Relaxed surfaces of Pd2SbSi (P21/m)

Miller indices refer to the conventional cell with roughly a = 5.8 Å, b = 3.7 Å, c = 6.5 Å, beta = 90.5°. A slab's termination, or an adsorbate's site, needn't be the most stable one. Unless it was free, the lattice is the bulk crystal's, which may come from another functional.

A (001) slab (8 Pd, 4 Sb and 4 Si atoms), relaxed in RPBE:
16
Lattice="3.8235 0 0 0 5.7266 0 0 0 26.8335" pbc="T T F"
Sb 2.868 3.83 7.301
Pd 0.956 5.63 8.427
Pd 0.956 2.735 8.985
Si 2.868 1.132 9.36
Si 0.956 4.526 10.566
Pd 2.868 2.85 11.221
Pd 2.868 5.678 11.616
Sb 0.956 1.616 12.863
Sb 2.868 4.11 13.971
Pd 0.956 0.049 15.217
Pd 0.956 2.876 15.612
Si 2.868 1.201 16.268
Si 0.956 4.594 17.473
Pd 2.868 2.992 17.848
Pd 2.868 0.096 18.406
Sb 0.956 1.897 19.532

A (001) slab with H added as an adsorbate (1 H, 16 Pd, 8 Sb and 8 Si atoms), relaxed in RPBE with the first 16 atoms held:
33
Lattice="3.8235 5.7266 0 -3.8235 5.7266 0 0 0 26.8335" pbc="T T F"
Sb -0.956 3.83 6.051
Sb -0.956 9.557 6.051
Pd -2.868 5.63 7.177
Pd 0.956 5.63 7.177
Pd 0.956 2.735 7.735
Pd 0.956 8.461 7.735
Si -0.956 6.859 8.11
Si 2.868 6.859 8.11
Si -2.868 4.526 9.316
Si 0.956 4.526 9.316
Pd -0.956 2.85 9.971
Pd -0.956 8.577 9.971
Pd -0.956 5.678 10.366
Pd 2.868 5.678 10.366
Sb 0.956 1.616 11.613
Sb 0.956 7.343 11.613
Sb -0.934 4.099 12.713
Sb -0.978 9.826 12.713
Pd -2.868 5.744 13.89
Pd 0.956 5.76 14.021
Pd 0.956 8.572 14.309
Pd 0.956 2.846 14.366
Si -0.99 6.875 15.02
Si 2.901 6.875 15.02
Si -2.868 4.586 16.122
Si 0.956 4.546 16.247
Pd -0.974 2.982 16.563
Pd -0.937 8.709 16.563
Pd -1.05 5.782 17.204
Pd 2.962 5.782 17.204
Sb 0.956 7.48 18.155
Sb 0.956 1.958 18.285
H 0.956 8.236 19.718

A (001) slab with H added as an adsorbate (1 H, 16 Pd, 8 Sb and 8 Si atoms), relaxed in RPBE with the first 16 atoms held:
33
Lattice="3.8235 5.7266 0 -3.8235 5.7266 0 0 0 26.8335" pbc="T T F"
Sb -0.956 3.83 6.051
Sb -0.956 9.557 6.051
Pd -2.868 5.63 7.177
Pd 0.956 5.63 7.177
Pd 0.956 2.735 7.735
Pd 0.956 8.461 7.735
Si -0.956 6.859 8.11
Si 2.868 6.859 8.11
Si -2.868 4.526 9.316
Si 0.956 4.526 9.316
Pd -0.956 2.85 9.971
Pd -0.956 8.577 9.971
Pd -0.956 5.678 10.366
Pd 2.868 5.678 10.366
Sb 0.956 1.616 11.613
Sb 0.956 7.343 11.613
Sb -0.944 4.106 12.719
Sb -0.964 9.829 12.708
Pd -2.889 5.767 13.913
Pd 0.943 5.757 13.956
Pd 0.979 8.588 14.326
Pd 0.967 2.845 14.359
Si -0.965 6.873 15.039
Si 2.856 6.91 14.995
Si -2.82 4.612 16.146
Si 0.963 4.559 16.192
Pd -0.964 2.953 16.597
Pd -0.92 8.714 16.567
Pd 2.916 5.818 17.133
Pd -0.957 5.769 17.244
Sb 0.985 1.924 18.245
Sb 0.855 7.767 18.435
H 0.15 6.003 18.67

A (001) slab with H added as an adsorbate (1 H, 16 Pd, 8 Sb and 8 Si atoms), relaxed in RPBE with the first 16 atoms held:
33
Lattice="3.8235 5.7266 0 -3.8235 5.7266 0 0 0 26.8335" pbc="T T F"
Sb -0.956 3.83 6.051
Sb -0.956 9.557 6.051
Pd -2.868 5.63 7.177
Pd 0.956 5.63 7.177
Pd 0.956 2.735 7.735
Pd 0.956 8.461 7.735
Si -0.956 6.859 8.11
Si 2.868 6.859 8.11
Si -2.868 4.526 9.316
Si 0.956 4.526 9.316
Pd -0.956 2.85 9.971
Pd -0.956 8.577 9.971
Pd -0.956 5.678 10.366
Pd 2.868 5.678 10.366
Sb 0.956 1.616 11.613
Sb 0.956 7.343 11.613
Sb -0.956 4.07 12.732
Sb -0.956 9.819 12.71
Pd -2.852 5.762 13.918
Pd 0.94 5.762 13.918
Pd 0.98 2.848 14.394
Pd 0.932 8.574 14.394
Si 2.868 6.904 14.978
Si -0.956 6.883 15.066
Si -2.819 4.603 16.148
Si 0.907 4.603 16.148
Pd -0.956 2.902 16.618
Pd -0.956 8.705 16.684
Pd 2.868 5.723 17.204
Pd -0.956 5.781 17.202
H -0.956 9.885 18.01
Sb 0.878 1.784 18.332
Sb 1.034 7.51 18.332

A (001) slab with CO added as an adsorbate (1 C, 1 O, 16 Pd, 8 Sb and 8 Si atoms), relaxed in RPBE with the first 16 atoms held:
34
Lattice="3.8235 5.7266 0 -3.8235 5.7266 0 0 0 26.8335" pbc="T T F"
Sb -0.956 3.83 6.051
Sb -0.956 9.557 6.051
Pd -2.868 5.63 7.177
Pd 0.956 5.63 7.177
Pd 0.956 2.735 7.735
Pd 0.956 8.461 7.735
Si -0.956 6.859 8.11
Si 2.868 6.859 8.11
Si -2.868 4.526 9.316
Si 0.956 4.526 9.316
Pd -0.956 2.85 9.971
Pd -0.956 8.577 9.971
Pd -0.956 5.678 10.366
Pd 2.868 5.678 10.366
Sb 0.956 1.616 11.613
Sb 0.956 7.343 11.613
Sb -0.953 4.079 12.722
Sb -0.952 9.821 12.704
Pd -2.861 5.746 13.916
Pd 0.955 5.746 13.915
Pd 0.979 2.843 14.332
Pd 0.941 8.57 14.332
Si 2.87 6.903 14.972
Si -0.952 6.755 15.151
Si -2.866 4.621 16.169
Si 0.963 4.621 16.168
Pd -0.952 3.029 16.472
Pd -0.952 8.682 16.572
Pd 2.872 5.834 17.139
Pd -0.951 5.77 17.457
Sb 0.898 2.003 18.228
Sb 1.022 7.731 18.229
C -0.952 5.23 19.394
O -0.953 4.957 20.512

A (001) slab with CO added as an adsorbate (1 C, 1 O, 16 Pd, 8 Sb and 8 Si atoms), relaxed in RPBE with the first 16 atoms held:
34
Lattice="3.8235 5.7266 0 -3.8235 5.7266 0 0 0 26.8335" pbc="T T F"
Sb -0.956 3.83 6.051
Sb -0.956 9.557 6.051
Pd -2.868 5.63 7.177
Pd 0.956 5.63 7.177
Pd 0.956 2.735 7.735
Pd 0.956 8.461 7.735
Si -0.956 6.859 8.11
Si 2.868 6.859 8.11
Si -2.868 4.526 9.316
Si 0.956 4.526 9.316
Pd -0.956 2.85 9.971
Pd -0.956 8.577 9.971
Pd -0.956 5.678 10.366
Pd 2.868 5.678 10.366
Sb 0.956 1.616 11.613
Sb 0.956 7.343 11.613
Sb -0.956 4.102 12.717
Sb -0.955 9.829 12.716
Pd -2.867 5.75 13.953
Pd 0.956 5.75 13.953
Pd 0.957 2.849 14.347
Pd 0.956 8.575 14.347
Si -0.956 6.899 15.009
Si 2.868 6.899 15.008
Si -2.868 4.565 16.212
Si 0.956 4.564 16.211
Pd -0.956 2.967 16.583
Pd -0.956 8.693 16.586
Pd -0.955 5.796 17.149
Pd 2.867 5.795 17.149
Sb 0.954 1.875 18.274
Sb 0.958 7.604 18.274
C 0.711 4.614 22.314
O 1.54 4.143 22.94
